Relaxed structures from a DFT study of CH2C(O)CHC(O)CHO adsorbed on Cu(111)

They can include metastable forms and reference structures, such as a clean host or a free molecule. Learned potentials proposed many of the starting structures, and made any amorphous part.

A slab (C5Cu64H4O3), relaxed in rev-vdW-DF2 with the first 32 atoms held:
76
Lattice="10.2041 0 0 -5.102 8.837 0 0 0 22.5" pbc="T T F"
Cu 1.276 0.736 6
Cu 3.826 0.736 6
Cu 6.378 0.736 6
Cu 8.929 0.736 6
Cu 0 2.946 6
Cu 2.551 2.946 6
Cu 5.102 2.946 6
Cu 7.653 2.946 6
Cu -1.276 5.155 6
Cu 1.275 5.155 6
Cu 3.826 5.155 6
Cu 6.378 5.155 6
Cu -2.551 7.364 6
Cu 0 7.364 6
Cu 2.551 7.364 6
Cu 5.102 7.364 6
Cu 0 0 8.083
Cu 2.551 0 8.083
Cu 5.102 0 8.083
Cu 7.653 0 8.083
Cu -1.276 2.209 8.083
Cu 1.275 2.209 8.083
Cu 3.826 2.209 8.083
Cu 6.378 2.209 8.083
Cu -2.551 4.418 8.083
Cu 0 4.418 8.083
Cu 2.551 4.418 8.083
Cu 5.102 4.418 8.083
Cu -3.827 6.628 8.083
Cu -1.276 6.628 8.083
Cu 1.276 6.628 8.083
Cu 3.826 6.628 8.083
Cu 5.071 1.472 10.141
Cu 7.633 1.478 10.124
Cu 6.349 3.691 10.121
Cu 2.511 5.897 10.137
Cu 5.071 5.903 10.121
Cu 1.244 8.106 10.134
Cu 3.817 8.116 10.111
Cu -0.02 1.508 10.155
Cu 2.531 1.488 10.173
Cu -1.293 3.708 10.17
Cu 1.246 3.704 10.217
Cu 3.774 3.678 10.164
Cu -2.568 5.893 10.17
Cu -0.037 5.911 10.224
Cu -3.83 8.098 10.158
Cu -1.309 8.095 10.162
Cu 2.59 7.416 12.148
Cu 1.23 0.715 12.182
Cu 3.819 0.736 12.225
Cu 8.892 0.731 12.18
Cu 6.379 0.781 12.187
Cu 5.068 2.946 12.188
Cu 7.56 2.915 12.155
Cu 6.268 5.122 12.158
Cu 3.812 5.177 12.177
Cu 1.325 5.264 12.243
Cu 5.056 7.37 12.193
Cu 0.046 7.495 12.229
Cu -0.071 2.887 12.252
Cu 2.544 2.907 12.287
Cu -1.421 5.084 12.261
Cu -2.656 7.35 12.264
O -1.74 6.374 13.89
O -0.324 3.893 13.957
C -0.57 6.908 14.217
C 0.686 4.66 14.301
C -0.432 8.33 14.256
H 3.751 0.063 14.445
O 2.267 2.836 14.377
C 0.604 6.075 14.408
C 2.009 4.057 14.549
H 0.473 8.752 14.7
H 1.497 6.585 14.782
H 2.781 4.734 14.976

A slab (C5Cu64H4O3), relaxed in rev-vdW-DF2 with the first 32 atoms held:
76
Lattice="10.2041 0 0 -5.102 8.837 0 0 0 22.5" pbc="T T F"
Cu 1.276 0.736 6
Cu 3.826 0.736 6
Cu 6.378 0.736 6
Cu 8.929 0.736 6
Cu 0 2.946 6
Cu 2.551 2.946 6
Cu 5.102 2.946 6
Cu 7.653 2.946 6
Cu -1.276 5.155 6
Cu 1.275 5.155 6
Cu 3.826 5.155 6
Cu 6.378 5.155 6
Cu -2.551 7.364 6
Cu 0 7.364 6
Cu 2.551 7.364 6
Cu 5.102 7.364 6
Cu 0 0 8.083
Cu 2.551 0 8.083
Cu 5.102 0 8.083
Cu 7.653 0 8.083
Cu -1.276 2.209 8.083
Cu 1.275 2.209 8.083
Cu 3.826 2.209 8.083
Cu 6.378 2.209 8.083
Cu -2.551 4.418 8.083
Cu 0 4.418 8.083
Cu 2.551 4.418 8.083
Cu 5.102 4.418 8.083
Cu -3.827 6.628 8.083
Cu -1.276 6.628 8.083
Cu 1.276 6.628 8.083
Cu 3.826 6.628 8.083
Cu 2.514 1.482 10.125
Cu 5.088 1.484 10.132
Cu -1.295 3.704 10.124
Cu 1.252 3.702 10.117
Cu 3.803 3.701 10.132
Cu -0.024 5.914 10.132
Cu -3.861 8.112 10.134
Cu -1.299 8.109 10.133
Cu -0.047 1.476 10.15
Cu 7.635 1.489 10.21
Cu 6.355 3.694 10.184
Cu -2.607 5.891 10.18
Cu 2.527 5.933 10.171
Cu 5.08 5.893 10.172
Cu 1.261 8.127 10.19
Cu 3.774 8.124 10.193
Cu 1.263 0.75 12.194
Cu 3.749 0.735 12.169
Cu 6.279 0.784 12.232
Cu 2.498 2.949 12.172
Cu 5.002 2.921 12.169
Cu 0.024 2.978 12.165
Cu 7.749 3.052 12.165
Cu 1.226 5.144 12.182
Cu -1.277 5.224 12.185
Cu 3.767 5.16 12.207
Cu -2.585 7.388 12.205
Cu -0.065 7.379 12.191
Cu 5.094 7.38 12.173
Cu 8.989 0.764 12.303
Cu 6.345 5.2 12.331
Cu 2.481 7.304 12.302
O 7.68 3.073 14.143
O 5.354 4.492 14.104
C 6.58 2.426 14.322
O 2.289 7.638 14.26
C 7.65 0.078 14.351
C 9.016 0.527 14.377
C 6.505 0.993 14.38
C 5.331 3.231 14.351
H 5.563 0.542 14.711
H 4.619 8.576 14.662
H 9.225 1.524 14.768
H 4.425 2.79 14.807

A slab (C5Cu64H4O3), relaxed in rev-vdW-DF2 with the first 32 atoms held:
76
Lattice="10.2041 0 0 -5.102 8.837 0 0 0 22.5" pbc="T T F"
Cu 1.276 0.736 6
Cu 3.826 0.736 6
Cu 6.378 0.736 6
Cu 8.929 0.736 6
Cu 0 2.946 6
Cu 2.551 2.946 6
Cu 5.102 2.946 6
Cu 7.653 2.946 6
Cu -1.276 5.155 6
Cu 1.275 5.155 6
Cu 3.826 5.155 6
Cu 6.378 5.155 6
Cu -2.551 7.364 6
Cu 0 7.364 6
Cu 2.551 7.364 6
Cu 5.102 7.364 6
Cu 0 0 8.083
Cu 2.551 0 8.083
Cu 5.102 0 8.083
Cu 7.653 0 8.083
Cu -1.276 2.209 8.083
Cu 1.275 2.209 8.083
Cu 3.826 2.209 8.083
Cu 6.378 2.209 8.083
Cu -2.551 4.418 8.083
Cu 0 4.418 8.083
Cu 2.551 4.418 8.083
Cu 5.102 4.418 8.083
Cu -3.827 6.628 8.083
Cu -1.276 6.628 8.083
Cu 1.276 6.628 8.083
Cu 3.826 6.628 8.083
Cu 2.525 1.475 10.126
Cu 1.247 3.705 10.143
Cu -3.861 8.105 10.131
Cu -1.297 8.1 10.133
Cu 1.244 8.114 10.133
Cu 3.789 8.116 10.12
Cu -0.031 1.509 10.154
Cu 5.081 1.505 10.159
Cu 7.63 1.519 10.158
Cu -1.306 3.716 10.216
Cu 3.824 3.695 10.152
Cu 6.359 3.696 10.245
Cu -2.591 5.891 10.156
Cu -0.02 5.893 10.158
Cu 2.503 5.897 10.163
Cu 5.086 5.9 10.151
Cu 2.545 2.911 12.133
Cu 1.245 0.725 12.191
Cu 3.778 0.715 12.18
Cu 6.359 0.723 12.166
Cu 8.901 0.72 12.181
Cu 0.038 2.89 12.223
Cu 3.775 5.181 12.178
Cu -1.349 5.312 12.204
Cu -2.619 7.428 12.178
Cu -0.022 7.409 12.192
Cu 2.515 7.382 12.195
Cu 5.035 7.412 12.186
Cu 5.004 2.917 12.277
Cu 7.668 2.91 12.311
Cu 1.302 5.158 12.265
Cu 6.268 5.237 12.261
O 0.444 4.088 13.892
C -0.775 4.542 14.201
O 6.45 4.92 14.202
C -1.017 5.936 14.264
O 4.906 2.613 14.37
C -1.801 3.533 14.418
C 7.005 3.769 14.425
H -0.128 6.559 14.42
C 6.139 2.582 14.601
H -1.436 2.551 14.734
H -1.956 6.288 14.69
H 6.615 1.66 15.001

A slab (C5Cu64H4O3), relaxed in rev-vdW-DF2 with the first 32 atoms held:
76
Lattice="10.2041 0 0 -5.102 8.837 0 0 0 22.5" pbc="T T F"
Cu 1.276 0.736 6
Cu 3.826 0.736 6
Cu 6.378 0.736 6
Cu 8.929 0.736 6
Cu 0 2.946 6
Cu 2.551 2.946 6
Cu 5.102 2.946 6
Cu 7.653 2.946 6
Cu -1.276 5.155 6
Cu 1.275 5.155 6
Cu 3.826 5.155 6
Cu 6.378 5.155 6
Cu -2.551 7.364 6
Cu 0 7.364 6
Cu 2.551 7.364 6
Cu 5.102 7.364 6
Cu 0 0 8.083
Cu 2.551 0 8.083
Cu 5.102 0 8.083
Cu 7.653 0 8.083
Cu -1.276 2.209 8.083
Cu 1.275 2.209 8.083
Cu 3.826 2.209 8.083
Cu 6.378 2.209 8.083
Cu -2.551 4.418 8.083
Cu 0 4.418 8.083
Cu 2.551 4.418 8.083
Cu 5.102 4.418 8.083
Cu -3.827 6.628 8.083
Cu -1.276 6.628 8.083
Cu 1.276 6.628 8.083
Cu 3.826 6.628 8.083
Cu 3.785 3.693 10.15
Cu 6.357 3.69 10.115
Cu -2.573 5.904 10.142
Cu 2.52 5.909 10.137
Cu 5.077 5.898 10.121
Cu -3.834 8.096 10.127
Cu -0.012 1.489 10.164
Cu 2.54 1.5 10.159
Cu 5.067 1.475 10.15
Cu 7.647 1.477 10.156
Cu -1.272 3.687 10.164
Cu 1.239 3.684 10.187
Cu -0.029 5.937 10.168
Cu -1.304 8.108 10.232
Cu 1.228 8.107 10.164
Cu 3.802 8.14 10.16
Cu 1.299 0.663 12.109
Cu 6.377 0.781 12.184
Cu 5.092 2.981 12.171
Cu 7.599 2.979 12.177
Cu 2.547 3.082 12.233
Cu -1.306 5.149 12.178
Cu 6.317 5.126 12.173
Cu 1.245 5.221 12.184
Cu 3.81 5.211 12.182
Cu -2.65 7.261 12.239
Cu 2.544 7.393 12.2
Cu 5.044 7.351 12.159
Cu 3.848 0.789 12.251
Cu 8.891 0.755 12.286
Cu -0.043 2.992 12.311
Cu 0.043 7.386 12.371
O -0.186 1.655 13.933
C 0.877 0.909 14.177
O 2.278 2.823 14.175
O -2.537 7.398 14.232
C 2.212 1.524 14.255
C 3.448 0.773 14.384
C -0.172 7.586 14.435
C -1.501 8.165 14.382
H -4.372 8.753 14.62
H 4.285 1.367 14.764
H -0.142 6.557 14.808
H 0.626 8.225 14.827

A slab (C5Cu64H4O3), relaxed in rev-vdW-DF2 with the first 32 atoms held:
76
Lattice="10.2041 0 0 -5.102 8.837 0 0 0 22.5" pbc="T T F"
Cu 1.276 0.736 6
Cu 3.826 0.736 6
Cu 6.378 0.736 6
Cu 8.929 0.736 6
Cu 0 2.946 6
Cu 2.551 2.946 6
Cu 5.102 2.946 6
Cu 7.653 2.946 6
Cu -1.276 5.155 6
Cu 1.275 5.155 6
Cu 3.826 5.155 6
Cu 6.378 5.155 6
Cu -2.551 7.364 6
Cu 0 7.364 6
Cu 2.551 7.364 6
Cu 5.102 7.364 6
Cu 0 0 8.083
Cu 2.551 0 8.083
Cu 5.102 0 8.083
Cu 7.653 0 8.083
Cu -1.276 2.209 8.083
Cu 1.275 2.209 8.083
Cu 3.826 2.209 8.083
Cu 6.378 2.209 8.083
Cu -2.551 4.418 8.083
Cu 0 4.418 8.083
Cu 2.551 4.418 8.083
Cu 5.102 4.418 8.083
Cu -3.827 6.628 8.083
Cu -1.276 6.628 8.083
Cu 1.276 6.628 8.083
Cu 3.826 6.628 8.083
Cu -0.031 1.49 10.119
Cu 7.622 1.496 10.124
Cu -1.305 3.713 10.141
Cu 3.8 3.697 10.139
Cu -3.853 8.113 10.124
Cu -1.294 8.116 10.139
Cu 1.253 8.117 10.135
Cu 3.799 8.114 10.127
Cu 2.537 1.471 10.166
Cu 5.059 1.478 10.174
Cu 1.253 3.721 10.166
Cu 6.346 3.722 10.173
Cu -2.581 5.901 10.193
Cu -0.021 5.892 10.202
Cu 2.509 5.899 10.162
Cu 5.091 5.9 10.173
Cu -2.613 7.413 12.121
Cu 1.193 0.787 12.165
Cu 6.37 0.773 12.194
Cu 8.886 0.762 12.195
Cu -0.033 2.936 12.15
Cu 2.535 2.947 12.183
Cu 7.609 2.941 12.169
Cu 5.066 2.955 12.208
Cu -1.297 5.126 12.234
Cu 3.804 5.162 12.187
Cu 0.027 7.426 12.154
Cu 2.545 7.407 12.176
Cu 5.04 7.403 12.178
Cu 3.826 0.769 12.314
Cu 6.304 5.161 12.347
Cu 1.318 5.165 12.366
O -2.082 8.246 13.847
O 6.681 5.736 14.391
C -1.209 4.997 14.496
C 1.34 5.252 14.519
H -1.296 3.919 14.627
C 0.024 5.721 14.592
C -2.282 5.918 14.552
O -0.198 7.065 14.653
H 1.495 4.201 14.772
H 2.13 5.938 14.831
C -1.679 7.33 14.755
H -1.819 7.691 15.794
